Relaxed point defects in MgAl2O4 (Fd-3m)

Each is one defect in a periodic cell, named by the atoms that it adds and removes. Nearby atoms may have rearranged, and its site needn't be the most stable one. Unless it was free, the lattice is the bulk crystal's, which may come from another functional.

Mn in place of one Mg atom (Al24Mg11MnO48, charge +3, atomic moments summing to 1.9 μB), loosely relaxed in r2SCAN:
84
Lattice="-8.0842 -4.0421 4.0421 -4.0421 4.0421 8.0842 -4.0421 8.0842 -4.0421" pbc="T T T"
Al -4.02 5.94 -2.036
O -5.887 6.212 -1.951
O -4.1 6.225 -0.174
O -5.892 8.004 -0.166
Al -2.111 1.988 0.019
O -10.119 4.044 0.027
Al -7.983 4.067 0.009
Al -6.024 6.083 -0.029
O -3.954 1.896 0.121
O -6.129 4.181 0.088
O -7.952 5.968 0.09
Mg -7.087 1.008 1.032
Mn -11.114 5.047 1.007
Mg -7.073 9.096 0.999
O -3.959 0.106 1.912
O -10.209 1.866 1.914
O -2.125 1.893 1.903
O -7.966 4.177 1.887
O -6.128 5.972 1.871
Al -2.116 0.009 2.002
Al -4.062 2.022 2.025
O -12.096 4.049 2.005
Al -6.028 4.047 2.012
O -10.123 6.048 1.994
Al -7.983 6.056 1.989
O -5.964 2.148 2.124
O -4.136 3.931 2.105
O -8.244 7.923 2.095
O -8.166 -0.178 2.184
Mg -5.073 -1.002 3.024
Mg -9.098 3.058 3.025
Mg -5.026 7.047 3.026
O -4.152 2.134 3.925
O -5.942 3.962 3.912
O -8.251 6.132 3.871
O -10.027 7.923 3.879
O -9.937 -0.179 3.956
Al -6.06 2.061 4.029
Al -4.037 4.034 4.01
Al -8.098 8.032 4.023
O -8.062 -2.048 4.059
Al -8.067 0.108 4.054
O -7.976 1.957 4.145
Al -12.113 4.066 4.137
Al -10.132 6.057 4.143
O -6.182 0.124 4.153
O -10.234 4.178 4.157
O -12.03 5.968 4.171
O -6.176 8.118 4.159
O -7.969 9.95 4.153
Mg -11.09 1.008 5.035
Mg -11.123 9.096 5.049
Mg -7.072 5.049 5.05
O -7.969 0.123 5.939
O -6.177 1.957 5.944
O -7.963 8.117 5.946
Al -6.083 0.113 6.039
O -3.916 4.146 5.951
O -12.033 4.181 5.991
O -10.251 5.972 5.996
Al -8.092 2.061 6.062
Al -10.109 4.047 6.095
Al -12.151 6.082 6.099
Al -6.042 8.022 6.079
O -9.997 2.147 6.158
O -8.209 3.961 6.181
O -5.892 6.118 6.229
O -14.073 6.212 6.234
O -12.288 8.004 6.23
Mg -9.097 -1.004 7.049
Mg -5.047 3.036 7.075
Mg -9.094 7.046 7.097
O -8.196 2.134 7.969
O -10.017 3.93 7.986
O -12.296 6.226 8.022
Al -10.097 2.022 8.059
Al -8.112 4.034 8.086
Al -14.159 5.942 8.102
O -10.21 0.107 8.161
O -12.002 1.896 8.167
O -6.17 4.146 8.206
Al -10.121 0.008 10.003
O -10.218 1.892 9.997
Al -12.102 1.988 10.009

Mn in place of one Mg atom (Al24Mg11MnO48, charge -1, atomic moments summing to 3.9 μB), loosely relaxed in r2SCAN:
84
Lattice="-8.0842 -4.0421 4.0421 -4.0421 4.0421 8.0842 -4.0421 8.0842 -4.0421" pbc="T T T"
Al -4.049 6.04 -2.012
Al -6.078 8.073 -2.015
O -5.978 6.149 -1.899
O -9.973 3.905 -0.142
O -4.165 6.148 -0.084
O -5.966 7.964 -0.098
Al -2.03 2.022 -0.014
Al -8.107 4.044 0.005
Al -6.068 6.053 0.002
O -3.947 1.898 0.088
O -6.179 4.145 0.116
O -7.968 5.956 0.12
Mg -7.06 1.003 0.996
Mg -7.068 9.108 1.002
Mn -11.295 5.239 1.194
O -3.958 0.083 1.904
O -10.218 1.9 1.915
O -2.204 1.898 1.899
O -7.962 4.155 1.919
O -6.166 5.953 1.919
Al -4.062 2.004 2.008
Al -6.063 4.039 2.017
Al -8.059 6.075 2.033
O -8.196 -0.097 2.098
O -5.955 2.125 2.122
O -4.159 3.923 2.115
O -8.17 8.001 2.14
O -12.282 3.841 2.178
O -9.902 6.225 2.185
Mg -5.074 -1.043 3.041
Mg -9.11 3.047 3.006
Mg -5.055 7.075 3.04
O -8.239 -1.873 3.825
O -10.005 -0.102 3.919
O -4.159 2.118 3.918
O -5.942 3.931 3.921
O -9.985 7.992 3.947
Al -8.087 0.012 4.026
Al -6.06 2.026 4.036
Al -4.013 4.02 4.018
O -8.169 6.188 3.955
Al -8.074 8.092 4.042
O -6.171 0.115 4.148
O -7.967 1.932 4.124
Al -12.132 4.035 4.056
Al -10.097 6.072 4.058
O -6.168 8.206 4.149
O -10.213 4.151 4.156
O -12.005 5.944 4.221
O -7.978 9.989 4.158
Mg -7.068 5.04 5.042
Mg -11.129 9.091 5.046
Mg -11.109 1.002 5.063
O -7.962 0.183 5.938
O -6.149 1.936 5.944
O -3.92 4.14 5.917
Al -8.071 2.04 6.046
O -12.005 4.133 5.971
O -10.196 5.942 5.968
O -7.974 8.19 5.957
Al -6.051 0.02 6.07
Al -10.104 4.037 6.064
Al -12.122 6.057 6.084
O -5.969 6.179 6.139
Al -14.132 8.067 6.057
O -9.986 2.135 6.158
O -8.189 3.932 6.165
O -14.029 6.154 6.169
O -12.218 7.97 6.173
Mg -8.988 -1.117 6.964
Mg -5.02 3.052 7.082
Mg -9.099 7.081 7.074
O -8.183 2.134 7.961
O -9.991 3.915 7.967
O -12.22 6.161 7.978
Al -10.084 1.988 8.061
Al -8.088 4.033 8.081
Al -14.151 6.088 8.087
O -10.178 0.07 8.151
O -12.002 1.894 8.165
O -6.177 4.148 8.19
O -10.206 1.896 9.961
Al -12.125 2.017 10.064
Al -14.144 4.043 10.092

Mn in place of one Mg atom (Al24Mg11MnO48, atomic moments summing to 4.7 μB), loosely relaxed in r2SCAN:
84
Lattice="-8.0842 -4.0421 4.0421 -4.0421 4.0421 8.0842 -4.0421 8.0842 -4.0421" pbc="T T T"
Al -4.046 6.049 -2.018
O -5.96 6.163 -1.909
O -9.962 3.901 -0.147
O -4.153 6.162 -0.103
O -5.961 7.969 -0.103
Al -2.036 2.024 -0.008
Al -8.068 4.034 -0.009
Al -6.062 6.059 -0.001
O -3.938 1.908 0.109
O -6.167 4.148 0.109
O -7.972 5.948 0.111
Mg -7.066 1.009 1.007
Mn -11.117 5.053 1.005
Mg -7.075 9.095 1.006
O -3.941 0.104 1.913
O -10.217 1.91 1.905
O -2.134 1.905 1.907
O -7.971 4.153 1.906
O -6.168 5.95 1.91
Al -2.037 -0.009 2.026
Al -4.044 2.017 2.02
Al -6.06 4.039 2.02
Al -8.069 6.067 2.025
O -8.196 -0.104 2.119
O -5.953 2.13 2.13
O -4.15 3.928 2.128
O -8.185 7.981 2.132
O -12.267 3.901 2.159
O -9.963 6.205 2.159
Mg -5.061 -1.02 3.038
Mg -9.101 3.039 3.02
Mg -5.051 7.072 3.028
O -8.226 -1.878 3.895
O -10.003 -0.104 3.926
O -4.152 2.13 3.929
O -5.95 3.932 3.929
O -8.184 6.175 3.938
O -9.989 7.981 3.937
Al -8.089 0.017 4.033
Al -6.063 2.024 4.041
Al -4.038 4.039 4.036
Al -8.08 8.084 4.041
O -7.976 1.921 4.147
Al -12.131 4.034 4.053
O -12.011 5.947 4.149
Al -10.097 6.067 4.053
O -6.169 8.19 4.148
O -6.174 0.113 4.152
O -10.216 4.153 4.151
O -7.969 9.995 4.152
Mg -11.116 9.095 5.047
Mg -11.114 1.008 5.056
Mg -7.072 5.046 5.05
O -7.97 0.113 5.947
O -3.926 4.152 5.946
O -6.168 1.921 5.954
O -12.013 4.148 5.955
O -10.211 5.95 5.954
O -7.974 8.19 5.952
Al -6.056 0.016 6.066
Al -8.081 2.023 6.059
Al -10.102 4.039 6.062
Al -12.122 6.059 6.059
Al -6.063 8.085 6.058
O -9.992 2.13 6.169
O -8.193 3.932 6.172
O -14.03 6.163 6.161
O -5.959 6.175 6.162
O -12.225 7.969 6.161
Mg -9.084 -1.021 7.06
Mg -5.043 3.041 7.079
Mg -9.093 7.072 7.071
O -8.193 2.129 7.97
O -9.994 3.928 7.972
O -12.225 6.163 7.968
Al -10.101 2.017 8.078
Al -8.086 4.039 8.083
Al -14.139 6.049 8.075
O -10.209 0.104 8.18
O -12.013 1.908 8.183
O -6.176 4.152 8.196
O -10.215 1.905 9.988
Al -10.096 -0.009 10.084
Al -12.13 2.024 10.085
